Relaxed structures from a DFT study of CHCO adsorbed on Rh(111) precovered with 6.0 CH3C per nm²

They can include metastable forms and reference structures, such as a clean host or a free molecule. Learned potentials proposed many of the starting structures, and made any amorphous part.

A slab (C14H19ORh64), relaxed in rev-vdW-DF2 with the first 32 atoms held:
98
Lattice="10.7803 0 0 -5.3901 9.336 0 0 0 22.5" pbc="T T F"
Rh 0 1.556 6
Rh 2.695 1.556 6
Rh 5.39 1.556 6
Rh 8.085 1.556 6
Rh -1.347 3.89 6
Rh 1.347 3.89 6
Rh 4.043 3.89 6
Rh 6.738 3.89 6
Rh -2.695 6.224 6
Rh 0 6.224 6
Rh 2.695 6.224 6
Rh 5.39 6.224 6
Rh -4.043 8.558 6
Rh -1.348 8.558 6
Rh 1.348 8.558 6
Rh 4.043 8.558 6
Rh 1.347 0.778 8.2
Rh 4.043 0.778 8.2
Rh 6.738 0.778 8.2
Rh 9.433 0.778 8.2
Rh 0 3.112 8.2
Rh 2.695 3.112 8.2
Rh 5.39 3.112 8.2
Rh 8.085 3.112 8.2
Rh -1.347 5.446 8.2
Rh 1.347 5.446 8.2
Rh 4.043 5.446 8.2
Rh 6.738 5.446 8.2
Rh -2.695 7.78 8.2
Rh 0 7.78 8.2
Rh 2.695 7.78 8.2
Rh 5.39 7.78 8.2
Rh 1.347 2.321 10.345
Rh 9.426 2.339 10.349
Rh -2.691 4.67 10.347
Rh 2.702 0.007 10.358
Rh 8.076 0.017 10.372
Rh 4.044 2.332 10.376
Rh 6.741 2.322 10.4
Rh -0.003 4.668 10.381
Rh 2.687 4.674 10.362
Rh 5.391 4.651 10.362
Rh -1.337 6.998 10.36
Rh 1.344 7.018 10.395
Rh 4.05 7.012 10.365
Rh 6.733 6.995 10.361
Rh -5.386 9.332 10.391
Rh -0.008 9.332 10.36
Rh 2.649 1.537 12.602
Rh 8.15 1.54 12.619
Rh -0.021 1.595 12.607
Rh -1.405 3.883 12.598
Rh 4.102 3.889 12.632
Rh 2.675 6.148 12.626
Rh -2.679 6.234 12.617
Rh 0.018 6.182 12.643
Rh 5.337 6.244 12.622
Rh -4.056 8.525 12.629
Rh -1.384 8.537 12.596
Rh 5.366 1.566 12.721
Rh 1.351 3.881 12.697
Rh 6.72 3.891 12.705
Rh 4.027 8.528 12.726
Rh 1.341 8.567 12.736
C 1.329 2.256 13.881
C -2.648 4.718 13.881
C 1.34 5.459 13.925
C 5.455 7.724 13.916
C -0.135 9.295 13.913
C 5.354 3.147 13.963
C 2.69 8.777 14.26
C 8.288 0.848 14.514
H 2.661 8.097 15.126
C 1.272 2.105 15.362
C 5.246 3.235 15.443
C -2.508 4.782 15.361
C 1.389 5.535 15.411
C 5.514 7.681 15.403
C -0.288 9.19 15.391
O 8.473 1.477 15.544
H 1.458 1.055 15.644
H -1.637 5.402 15.632
H 4.166 0.341 15.713
H 0.277 2.393 15.747
H 6.515 7.362 15.737
H -0.338 8.131 15.697
H 4.335 2.727 15.798
H 8.407 3.768 15.775
H 5.199 4.29 15.763
H 2.34 5.123 15.792
H 7.378 5.235 15.821
H 1.306 6.579 15.758
H 4.769 6.971 15.806
H 5.301 8.673 15.837
H 5.943 0.332 15.923
H 2.035 2.732 15.853
H 6.118 2.764 15.928
H 0.563 4.96 15.863

A slab (C14H19ORh64), relaxed in rev-vdW-DF2 with the first 32 atoms held:
98
Lattice="10.7803 0 0 -5.3901 9.336 0 0 0 22.5" pbc="T T F"
Rh 0 1.556 6
Rh 2.695 1.556 6
Rh 5.39 1.556 6
Rh 8.085 1.556 6
Rh -1.347 3.89 6
Rh 1.347 3.89 6
Rh 4.043 3.89 6
Rh 6.738 3.89 6
Rh -2.695 6.224 6
Rh 0 6.224 6
Rh 2.695 6.224 6
Rh 5.39 6.224 6
Rh -4.043 8.558 6
Rh -1.348 8.558 6
Rh 1.348 8.558 6
Rh 4.043 8.558 6
Rh 1.347 0.778 8.2
Rh 4.043 0.778 8.2
Rh 6.738 0.778 8.2
Rh 9.433 0.778 8.2
Rh 0 3.112 8.2
Rh 2.695 3.112 8.2
Rh 5.39 3.112 8.2
Rh 8.085 3.112 8.2
Rh -1.347 5.446 8.2
Rh 1.347 5.446 8.2
Rh 4.043 5.446 8.2
Rh 6.738 5.446 8.2
Rh -2.695 7.78 8.2
Rh 0 7.78 8.2
Rh 2.695 7.78 8.2
Rh 5.39 7.78 8.2
Rh -1.341 2.33 10.346
Rh 6.728 6.999 10.344
Rh 8.081 0.005 10.366
Rh 1.353 2.328 10.353
Rh 4.035 2.335 10.392
Rh 6.73 2.325 10.373
Rh -2.685 4.666 10.363
Rh 0.014 4.661 10.393
Rh 2.691 4.676 10.359
Rh 5.396 4.657 10.377
Rh -1.337 6.996 10.383
Rh 1.343 7.008 10.388
Rh 4.045 7.004 10.372
Rh -2.69 9.331 10.352
Rh -0.006 9.33 10.36
Rh 5.393 9.327 10.378
Rh -0.043 1.544 12.592
Rh 2.634 1.511 12.605
Rh 8.132 1.595 12.629
Rh 6.693 3.836 12.629
Rh -1.414 3.904 12.622
Rh 2.688 6.211 12.583
Rh 5.397 6.241 12.614
Rh -4.035 8.544 12.595
Rh 3.998 8.549 12.591
Rh -1.34 8.6 12.602
Rh 5.369 1.571 12.727
Rh 4.052 3.906 12.739
Rh -2.701 6.217 12.712
Rh -0.054 6.195 12.65
Rh 1.352 8.548 12.737
Rh 1.361 3.867 12.766
C 1.286 2.184 13.881
C 2.702 4.795 13.942
C -1.344 5.39 13.93
C 6.67 7.05 13.882
C -0.089 9.297 13.93
C 5.428 3.142 13.976
C 2.795 8.761 14.215
C 8.351 0.837 14.495
H 2.797 8.064 15.07
C 1.217 1.948 15.351
C 2.712 5.074 15.405
C -1.297 5.244 15.41
C 6.568 7.17 15.364
C -0.206 9.185 15.41
H 0.961 0.894 15.549
O 8.518 1.463 15.527
C 5.573 3.219 15.451
H 5.626 7.671 15.645
H -0.348 4.776 15.721
H 1.793 5.61 15.697
H 3.576 5.709 15.666
H -0.184 8.125 15.712
H 4.233 0.29 15.757
H 2.185 2.159 15.838
H 0.436 2.57 15.819
H 6.52 2.753 15.773
H 5.572 4.27 15.784
H -2.118 4.596 15.762
H 6.595 6.177 15.846
H -3.371 7.762 15.766
H 6.016 0.364 15.921
H -1.381 6.223 15.913
H 4.739 2.704 15.961
H 2.777 4.153 16.007

A slab (C14H19ORh64), relaxed in rev-vdW-DF2 with the first 32 atoms held:
98
Lattice="10.7803 0 0 -5.3901 9.336 0 0 0 22.5" pbc="T T F"
Rh 0 1.556 6
Rh 2.695 1.556 6
Rh 5.39 1.556 6
Rh 8.085 1.556 6
Rh -1.347 3.89 6
Rh 1.347 3.89 6
Rh 4.043 3.89 6
Rh 6.738 3.89 6
Rh -2.695 6.224 6
Rh 0 6.224 6
Rh 2.695 6.224 6
Rh 5.39 6.224 6
Rh -4.043 8.558 6
Rh -1.348 8.558 6
Rh 1.348 8.558 6
Rh 4.043 8.558 6
Rh 1.347 0.778 8.2
Rh 4.043 0.778 8.2
Rh 6.738 0.778 8.2
Rh 9.433 0.778 8.2
Rh 0 3.112 8.2
Rh 2.695 3.112 8.2
Rh 5.39 3.112 8.2
Rh 8.085 3.112 8.2
Rh -1.347 5.446 8.2
Rh 1.347 5.446 8.2
Rh 4.043 5.446 8.2
Rh 6.738 5.446 8.2
Rh -2.695 7.78 8.2
Rh 0 7.78 8.2
Rh 2.695 7.78 8.2
Rh 5.39 7.78 8.2
Rh 0.002 4.659 10.346
Rh 2.692 4.661 10.347
Rh 5.397 0 10.381
Rh 8.085 0.003 10.381
Rh 10.777 0 10.381
Rh -1.351 2.348 10.356
Rh 1.353 2.336 10.387
Rh 4.046 2.348 10.356
Rh 6.74 2.334 10.392
Rh 5.403 4.666 10.381
Rh 8.083 4.666 10.377
Rh -1.345 7.014 10.351
Rh 1.345 7.008 10.355
Rh 4.034 7.008 10.362
Rh 6.735 7 10.383
Rh -2.696 9.333 10.373
Rh 1.341 3.963 12.524
Rh -1.317 3.846 12.606
Rh 4.015 3.872 12.6
Rh 6.731 3.977 12.637
Rh 0.021 6.195 12.588
Rh 2.665 6.202 12.61
Rh -1.333 8.509 12.634
Rh 4.051 8.503 12.605
Rh -4.033 8.64 12.614
Rh 1.367 8.599 12.624
Rh 0.02 1.56 12.726
Rh 2.707 1.553 12.718
Rh 5.407 1.561 12.715
Rh 8.085 1.553 12.715
Rh -2.691 6.222 12.705
Rh 5.389 6.255 12.731
C -1.335 2.402 13.939
C 4.056 2.425 13.93
C -1.25 6.987 13.878
C 1.366 0.747 13.97
C 6.743 0.722 13.962
C 6.744 5.442 13.962
C 4.444 7.349 14.22
C 3.229 6.619 14.503
H 5.03 7.72 15.076
C 1.384 0.599 15.448
C 6.747 0.555 15.438
C -1.313 2.571 15.416
C 4.054 2.623 15.404
C 6.69 5.428 15.448
C -1.046 6.938 15.354
O 2.661 6.304 15.531
H -0.016 7.236 15.61
H 5.002 3.08 15.729
H -0.436 3.167 15.723
H 3.231 3.294 15.707
H -1.191 5.912 15.729
H 2.267 0.019 15.767
H 0.483 0.073 15.807
H 5.81 0.083 15.777
H 8.56 3.091 15.761
H 5.714 5.064 15.805
H 2.195 9.248 15.757
H 1.421 1.581 15.948
H 9.511 1.596 15.931
H 3.945 1.665 15.938
H 7.482 4.789 15.872
H 6.832 6.446 15.851
H -1.754 7.601 15.882
H 6.838 1.528 15.95

A slab (C14H19ORh64), relaxed in rev-vdW-DF2 with the first 32 atoms held:
98
Lattice="10.7803 0 0 -5.3901 9.336 0 0 0 22.5" pbc="T T F"
Rh 0 1.556 6
Rh 2.695 1.556 6
Rh 5.39 1.556 6
Rh 8.085 1.556 6
Rh -1.347 3.89 6
Rh 1.347 3.89 6
Rh 4.043 3.89 6
Rh 6.738 3.89 6
Rh -2.695 6.224 6
Rh 0 6.224 6
Rh 2.695 6.224 6
Rh 5.39 6.224 6
Rh -4.043 8.558 6
Rh -1.348 8.558 6
Rh 1.348 8.558 6
Rh 4.043 8.558 6
Rh 1.347 0.778 8.2
Rh 4.043 0.778 8.2
Rh 6.738 0.778 8.2
Rh 9.433 0.778 8.2
Rh 0 3.112 8.2
Rh 2.695 3.112 8.2
Rh 5.39 3.112 8.2
Rh 8.085 3.112 8.2
Rh -1.347 5.446 8.2
Rh 1.347 5.446 8.2
Rh 4.043 5.446 8.2
Rh 6.738 5.446 8.2
Rh -2.695 7.78 8.2
Rh 0 7.78 8.2
Rh 2.695 7.78 8.2
Rh 5.39 7.78 8.2
Rh 5.386 0.007 10.349
Rh 6.746 2.332 10.338
Rh 5.394 4.672 10.347
Rh 6.73 7.001 10.346
Rh 0.008 0 10.384
Rh 2.699 0.002 10.352
Rh 8.103 0.003 10.403
Rh 1.332 2.326 10.4
Rh 4.036 2.329 10.388
Rh 9.431 2.32 10.368
Rh -0.007 4.67 10.359
Rh 2.692 4.657 10.366
Rh 8.081 4.67 10.384
Rh -1.341 7.001 10.361
Rh 1.36 7.015 10.357
Rh 4.037 6.999 10.379
Rh 5.429 1.548 12.613
Rh 2.678 1.589 12.64
Rh 8.07 1.645 12.588
Rh 1.396 3.908 12.631
Rh 6.674 3.883 12.608
Rh -2.668 6.249 12.621
Rh -0.003 6.175 12.615
Rh 5.416 6.226 12.608
Rh 2.646 6.283 12.617
Rh -3.976 8.537 12.562
Rh -1.349 8.589 12.616
Rh -1.351 3.943 12.694
Rh 4.019 3.901 12.712
Rh 1.357 8.57 12.714
Rh 4.062 8.526 12.761
Rh -0.05 1.537 12.854
C 5.332 0.051 13.884
C 9.259 2.434 13.944
C 2.643 3.096 13.931
C 5.425 4.721 13.886
C -1.349 5.562 13.916
C 2.663 7.721 13.961
C 10.526 0.055 14.298
C -4.353 8.78 14.509
H 9.957 0.256 15.215
C 5.189 0.153 15.364
C 8.966 2.469 15.407
C 2.513 3.051 15.414
C 5.538 4.805 15.37
C -1.34 5.756 15.391
C 2.662 7.57 15.442
O -3.71 8.498 15.502
H 4.164 0.46 15.63
H 8.17 3.206 15.598
H -1.402 6.83 15.629
H 1.673 2.399 15.707
H 6.325 5.522 15.658
H 5.902 0.89 15.775
H 8.602 1.498 15.779
H 5.776 3.817 15.804
H 2.329 4.062 15.82
H 4.589 5.148 15.816
H -0.422 5.335 15.84
H 1.821 6.932 15.764
H 3.603 7.111 15.787
H 3.431 2.657 15.881
H -2.208 5.273 15.868
H -0.007 8.519 15.851
H 2.56 8.547 15.946
H -0.924 2.755 15.994

A slab (C14H19ORh64), relaxed in rev-vdW-DF2 with the first 32 atoms held:
98
Lattice="10.7803 0 0 -5.3901 9.336 0 0 0 22.5" pbc="T T F"
Rh 0 1.556 6
Rh 2.695 1.556 6
Rh 5.39 1.556 6
Rh 8.085 1.556 6
Rh -1.347 3.89 6
Rh 1.347 3.89 6
Rh 4.043 3.89 6
Rh 6.738 3.89 6
Rh -2.695 6.224 6
Rh 0 6.224 6
Rh 2.695 6.224 6
Rh 5.39 6.224 6
Rh -4.043 8.558 6
Rh -1.348 8.558 6
Rh 1.348 8.558 6
Rh 4.043 8.558 6
Rh 1.347 0.778 8.2
Rh 4.043 0.778 8.2
Rh 6.738 0.778 8.2
Rh 9.433 0.778 8.2
Rh 0 3.112 8.2
Rh 2.695 3.112 8.2
Rh 5.39 3.112 8.2
Rh 8.085 3.112 8.2
Rh -1.347 5.446 8.2
Rh 1.347 5.446 8.2
Rh 4.043 5.446 8.2
Rh 6.738 5.446 8.2
Rh -2.695 7.78 8.2
Rh 0 7.78 8.2
Rh 2.695 7.78 8.2
Rh 5.39 7.78 8.2
Rh -1.342 2.334 10.34
Rh -2.692 4.672 10.347
Rh 0.01 0.009 10.397
Rh 2.697 -0.001 10.372
Rh 5.389 0.004 10.35
Rh 8.083 0.004 10.359
Rh 1.339 2.324 10.359
Rh 4.028 2.325 10.39
Rh 6.731 2.327 10.383
Rh -0.006 4.672 10.387
Rh 2.685 4.67 10.358
Rh 5.386 4.664 10.371
Rh -1.363 7.001 10.356
Rh 1.354 7.001 10.364
Rh 4.057 7.017 10.363
Rh 6.733 7 10.388
Rh 8.121 1.55 12.609
Rh -0.007 1.637 12.594
Rh 5.391 1.579 12.634
Rh -1.403 3.873 12.615
Rh 4.092 3.884 12.628
Rh -2.678 6.204 12.614
Rh 0.024 6.246 12.637
Rh 2.698 6.167 12.61
Rh 5.337 6.235 12.621
Rh -1.31 8.536 12.581
Rh 1.336 8.577 12.62
Rh 1.345 3.932 12.699
Rh 6.718 3.88 12.711
Rh -4.041 8.517 12.721
Rh 4.059 8.566 12.702
Rh 2.669 1.548 12.782
C 8.021 0.05 13.87
C 1.237 2.388 13.935
C 5.341 3.074 13.93
C -2.663 4.696 13.894
C 1.362 5.553 13.922
C -2.575 9.218 13.914
C 5.387 8.312 14.247
C 5.225 6.907 14.523
H 5.401 9.006 15.102
C 7.966 0.121 15.36
C 1.011 2.403 15.405
C 5.211 3.037 15.409
C -2.569 4.759 15.378
C 1.437 5.723 15.397
C -2.365 8.998 15.375
H 0.157 3.058 15.645
O 5.074 6.286 15.561
H -2.178 7.928 15.564
H 3.901 0.231 15.729
H 6.957 0.415 15.692
H 8.688 0.864 15.742
H 4.298 2.487 15.697
H -1.665 5.315 15.681
H 1.352 6.792 15.655
H 0.773 1.4 15.793
H 8.267 3.744 15.809
H 5.142 4.063 15.808
H 7.329 5.267 15.804
H 2.4 5.35 15.789
H 2.823 8.482 15.814
H 6.077 2.534 15.872
H 1.898 2.776 15.946
H 0.619 5.189 15.909
H -3.238 9.292 15.979
